Relaxed structures: P63mc CdSe(11-20) on Cmcm Al2TiO5(011)

2 cells of CdSe(11-20) on 2 of Al2TiO5(011), with [1-100] along [100]; the film is strained by −4.2% and −4.8% in the plane and +5.4% along its normal. The learned potential PET-MAD placed the film on the substrate, for up to three pairs of terminations. DFT then relaxed up to 6 Å on each side of the interface, with the rest of the substrate held and the rest of the film rigid, and the same atoms of each slab alone.

The interface (48 Al, 44 Cd, 120 O, 44 Se and 24 Ti atoms), relaxed in r2SCAN+rVV10:
280
Lattice="7.1802 0 0 0 13.4145 0 0 0 60.48" pbc="T T F"
O 1.794 4.045 7.701
O 5.385 4.045 7.701
O 3.587 6.418 8.044
O 7.177 6.418 8.044
Ti 3.589 4.654 8.201
Ti 7.179 4.654 8.201
Al 1.795 2.239 8.431
Al 5.385 2.239 8.431
O 0 2.455 8.449
O 3.59 2.455 8.449
O 1.794 0.435 8.617
O 5.384 0.435 8.617
Al 3.589 7.832 9.118
Al 7.179 7.832 9.118
O 3.589 9.707 9.169
O 7.179 9.707 9.169
O 1.793 8.042 9.396
O 5.383 8.042 9.396
Al 1.794 9.977 9.717
Al 5.384 9.977 9.717
O 3.589 4.511 9.986
O 7.179 4.511 9.986
Ti 1.794 0.113 10.329
Ti 5.384 0.113 10.329
O 1.795 2.381 10.285
O 5.385 2.381 10.285
O 1.794 11.673 10.392
O 5.384 11.673 10.392
Al -0.001 2.61 10.523
Al 3.59 2.61 10.523
O 0 0.663 10.963
O 3.59 0.663 10.963
O 0 7.181 10.975
O 3.59 7.181 10.975
Ti 1.796 7.689 11.514
Ti 5.386 7.689 11.514
O 1.794 9.512 11.511
O 5.384 9.512 11.511
Al 0 5.22 11.648
Al 3.59 5.22 11.648
O 1.795 5.596 11.867
O 5.385 5.596 11.867
O 0 3.41 12.141
O 3.59 3.41 12.141
Al 1.795 11.203 12.279
Al 5.385 11.203 12.279
O 1.794 13.104 12.616
O 5.384 13.104 12.616
O 0 11.371 12.69
O 3.59 11.371 12.69
Al 3.589 13.339 13.019
Al 7.179 13.339 13.019
O 1.795 7.673 13.308
O 5.385 7.673 13.308
O 0 5.478 13.579
O 3.59 5.478 13.579
Al 1.795 5.852 13.825
Al 5.385 5.852 13.825
O 0 1.543 13.905
O 3.59 1.543 13.905
Ti 0 3.376 13.954
Ti 3.59 3.376 13.954
O 1.795 10.405 14.287
O 5.385 10.405 14.287
O 1.795 3.897 14.494
O 5.385 3.897 14.494
Ti 0 10.926 14.826
Ti 3.59 10.926 14.826
O 0 12.759 14.876
O 3.59 12.759 14.876
Al 1.795 8.45 14.956
Al 5.385 8.45 14.956
O 0 8.825 15.201
O 3.59 8.825 15.201
O 1.795 6.629 15.473
O 5.385 6.629 15.473
Al 0 0.966 15.707
Al 3.59 0.966 15.707
O 0 2.931 16.043
O 3.59 2.931 16.043
O 1.795 1.199 16.09
O 5.385 1.199 16.09
Al 1.795 3.164 16.425
Al 5.385 3.164 16.425
O 0 10.915 16.66
O 3.59 10.915 16.66
O 1.795 8.72 16.931
O 5.385 8.72 16.931
Al 0 9.095 17.177
Al 3.59 9.095 17.177
O 1.795 4.785 17.257
O 5.385 4.785 17.257
Ti 1.795 6.619 17.306
Ti 5.385 6.619 17.306
O 0 0.233 17.639
O 3.59 0.233 17.639
O 0 7.14 17.845
O 3.59 7.14 17.845
Ti 1.795 0.754 18.178
Ti 5.385 0.754 18.178
O 1.795 2.587 18.228
O 5.385 2.587 18.228
Al 0 11.693 18.308
Al 3.59 11.693 18.308
O 1.795 12.067 18.553
O 5.385 12.067 18.553
O 0 9.872 18.824
O 3.59 9.872 18.824
Al 1.795 4.209 19.059
Al 5.385 4.209 19.059
O 0 4.442 19.442
O 3.59 4.442 19.442
O 1.795 6.174 19.394
O 5.385 6.174 19.394
Al 0 6.407 19.777
Al 3.59 6.407 19.777
O 1.795 0.744 20.012
O 5.385 0.744 20.012
O 0 11.963 20.283
O 3.59 11.963 20.283
Al 1.795 12.337 20.528
Al 5.385 12.337 20.528
O 0 8.028 20.608
O 3.59 8.028 20.608
Ti 0 9.861 20.658
Ti 3.59 9.861 20.658
O 1.795 3.476 20.991
O 5.385 3.476 20.991
O 1.795 10.383 21.197
O 5.385 10.383 21.197
Ti 0 3.997 21.53
Ti 3.59 3.997 21.53
O 0 5.83 21.579
O 3.59 5.83 21.579
Al 1.795 1.521 21.659
Al 5.385 1.521 21.659
O 0 1.895 21.905
O 3.59 1.895 21.905
O 1.798 13.111 22.165
O 5.385 13.111 22.169
Al 3.591 7.449 22.46
Al 7.179 7.447 22.468
O 3.591 9.419 22.792
O 7.179 9.414 22.793
O 1.798 7.685 22.853
O 5.381 7.686 22.861
Al 1.795 9.591 23.2
Al 5.385 9.586 23.209
O 3.578 3.986 23.346
O 0.017 3.957 23.359
O 1.794 1.772 23.61
O 5.387 1.785 23.623
Al 3.588 2.164 23.821
Al 0.003 2.158 23.865
O 1.792 11.28 23.96
O 5.394 11.27 23.974
Ti 1.803 13.108 23.97
Ti 5.383 13.1 23.973
O 3.597 0.189 24.506
O 7.179 0.204 24.521
O 3.592 6.71 24.522
O 7.173 6.721 24.493
Al 0.014 4.747 24.974
Al 3.57 4.771 24.987
Ti 1.785 7.264 25.134
O 1.796 9.122 25.068
O 5.39 9.109 25.094
O 5.406 4.994 25.198
Ti 5.389 7.257 25.154
O 1.771 5.032 25.253
O 3.535 2.869 25.459
O 0.033 2.854 25.553
Al 1.8 10.805 25.754
Al 5.392 10.799 25.774
O 1.802 12.749 26.069
O 5.39 12.728 26.091
O 0.013 11.073 26.306
O 3.59 11.06 26.299
Al 0.007 12.945 26.355
Al 3.593 12.93 26.391
O 5.411 6.944 26.878
O 1.739 7.025 26.852
O 3.583 4.951 26.957
Al 5.38 5.133 27.036
O 0.003 4.911 27.133
Ti 3.582 2.711 27.232
Al 1.803 5.223 27.158
O 3.626 0.963 27.406
Ti 7.167 2.719 27.365
O 7.178 0.896 27.507
O 5.336 3.333 27.627
O 1.83 3.315 27.827
Se 6.389 9.256 29.498
Se 2.49 12.405 29.588
Se 2.399 6.093 29.755
Cd 0.287 0.247 29.944
Cd 0.004 6.926 30.145
Se 6.756 2.686 30.163
Cd 1.475 10.161 30.259
Cd 1.909 3.67 30.399
Cd 5.587 9.929 31.913
Se 5.978 12.545 31.943
Cd 3.401 13.108 31.947
Se 3.234 2.359 32.185
Se 5.81 5.931 32.165
Cd 3.298 6.662 32.19
Se 3.043 9.258 32.168
Cd 5.631 3.329 32.409
Se 6.672 9.292 34.307
Se 2.288 12.599 34.328
Cd 6.887 13.151 34.336
Cd 2.095 3.171 34.401
Se 2.188 5.805 34.403
Se 6.802 2.378 34.499
Cd 6.9 6.691 34.452
Cd 2.018 10 34.477
Se 3.194 2.493 36.676
Cd 5.698 3.233 36.676
Se 5.782 5.846 36.675
Cd 3.279 6.586 36.677
Se 3.194 9.2 36.676
Cd 5.698 9.94 36.676
Se 5.782 12.553 36.675
Cd 3.279 13.293 36.677
Se 6.784 2.493 38.957
Cd 2.108 3.233 38.957
Se 2.192 5.846 38.956
Cd 6.869 6.586 38.958
Se 6.784 9.2 38.957
Cd 2.108 9.94 38.957
Se 2.192 12.553 38.956
Cd 6.869 13.293 38.958
Se 3.194 2.493 41.239
Cd 5.698 3.233 41.238
Se 5.782 5.846 41.237
Cd 3.279 6.586 41.239
Se 3.194 9.2 41.239
Cd 5.698 9.94 41.238
Se 5.782 12.553 41.237
Cd 3.279 13.293 41.239
Se 6.784 2.493 43.52
Cd 2.108 3.233 43.519
Se 2.192 5.846 43.519
Cd 6.869 6.586 43.52
Se 6.784 9.2 43.52
Cd 2.108 9.94 43.519
Se 2.192 12.553 43.519
Cd 6.869 13.293 43.52
Se 3.194 2.493 45.801
Cd 5.698 3.233 45.8
Se 5.782 5.846 45.8
Cd 3.279 6.586 45.801
Se 3.194 9.2 45.801
Cd 5.698 9.94 45.8
Se 5.782 12.553 45.8
Cd 3.279 13.293 45.801
Cd 2.049 3.256 48.025
Cd 6.933 6.611 48.023
Cd 2.049 9.963 48.025
Cd 6.933 13.318 48.023
Se 6.724 2.514 48.116
Se 2.254 5.866 48.117
Se 6.724 9.221 48.116
Se 2.254 12.573 48.117
Se 3.122 2.491 50.3
Se 5.853 5.843 50.295
Se 3.122 9.198 50.3
Se 5.853 12.551 50.295
Cd 5.65 3.206 50.458
Cd 3.329 6.561 50.462
Cd 5.65 9.913 50.458
Cd 3.329 13.268 50.462
Cd 0.16 0.257 52.123
Cd 1.638 3.607 52.131
Cd 0.16 6.964 52.123
Cd 1.638 10.314 52.131
Se 6.575 2.593 52.824
Se 2.4 5.945 52.825
Se 6.575 9.3 52.824
Se 2.4 12.652 52.825

The strained slab of P63mc CdSe(11-20) alone (44 Cd and 44 Se atoms), relaxed in r2SCAN+rVV10:
88
Lattice="7.1802 0 0 0 13.4145 0 0 0 38.4" pbc="T T F"
Se 6.568 2.616 7.615
Se 2.402 5.971 7.614
Se 6.568 9.323 7.615
Se 2.402 12.678 7.614
Cd 0.16 0.281 8.314
Cd 1.631 3.635 8.309
Cd 0.16 6.988 8.314
Cd 1.631 10.342 8.309
Cd 5.643 3.231 9.981
Cd 3.333 6.589 9.977
Cd 5.643 9.939 9.981
Cd 3.333 13.296 9.977
Se 3.116 2.518 10.141
Se 5.856 5.87 10.145
Se 3.116 9.226 10.141
Se 5.856 12.577 10.145
Se 6.717 2.541 12.324
Se 2.255 5.894 12.321
Se 6.717 9.248 12.324
Se 2.255 12.601 12.321
Cd 2.041 3.282 12.414
Cd 6.934 6.637 12.418
Cd 2.041 9.989 12.414
Cd 6.934 13.344 12.418
Se 3.188 2.519 14.638
Cd 5.692 3.26 14.638
Se 5.776 5.873 14.637
Cd 3.273 6.613 14.639
Se 3.188 9.226 14.638
Cd 5.692 9.967 14.638
Se 5.776 12.58 14.637
Cd 3.273 13.32 14.639
Se 6.778 2.519 16.919
Cd 2.102 3.26 16.919
Se 2.186 5.873 16.918
Cd 6.863 6.613 16.92
Se 6.778 9.226 16.919
Cd 2.102 9.967 16.919
Se 2.186 12.58 16.918
Cd 6.863 13.32 16.92
Se 3.188 2.519 19.201
Cd 5.692 3.26 19.2
Se 5.776 5.873 19.2
Cd 3.273 6.613 19.201
Se 3.188 9.226 19.201
Cd 5.692 9.967 19.2
Se 5.776 12.58 19.2
Cd 3.273 13.32 19.201
Se 6.778 2.519 21.482
Cd 2.102 3.26 21.481
Se 2.186 5.873 21.481
Cd 6.863 6.613 21.482
Se 6.778 9.226 21.482
Cd 2.102 9.967 21.481
Se 2.186 12.58 21.481
Cd 6.863 13.32 21.482
Se 3.188 2.519 23.763
Cd 5.692 3.26 23.762
Se 5.776 5.873 23.762
Cd 3.273 6.613 23.763
Se 3.188 9.226 23.763
Cd 5.692 9.967 23.762
Se 5.776 12.58 23.762
Cd 3.273 13.32 23.763
Cd 2.043 3.283 25.987
Cd 6.927 6.638 25.985
Cd 2.043 9.99 25.987
Cd 6.927 13.345 25.985
Se 6.718 2.541 26.078
Se 2.248 5.893 26.079
Se 6.718 9.248 26.078
Se 2.248 12.6 26.079
Se 3.116 2.518 28.262
Se 5.847 5.87 28.257
Se 3.116 9.225 28.262
Se 5.847 12.577 28.257
Cd 5.644 3.233 28.42
Cd 3.323 6.588 28.424
Cd 5.644 9.94 28.42
Cd 3.323 13.295 28.424
Cd 0.154 0.283 30.085
Cd 1.632 3.634 30.093
Cd 0.154 6.991 30.085
Cd 1.632 10.341 30.093
Se 6.569 2.619 30.786
Se 2.394 5.972 30.787
Se 6.569 9.326 30.786
Se 2.394 12.679 30.787
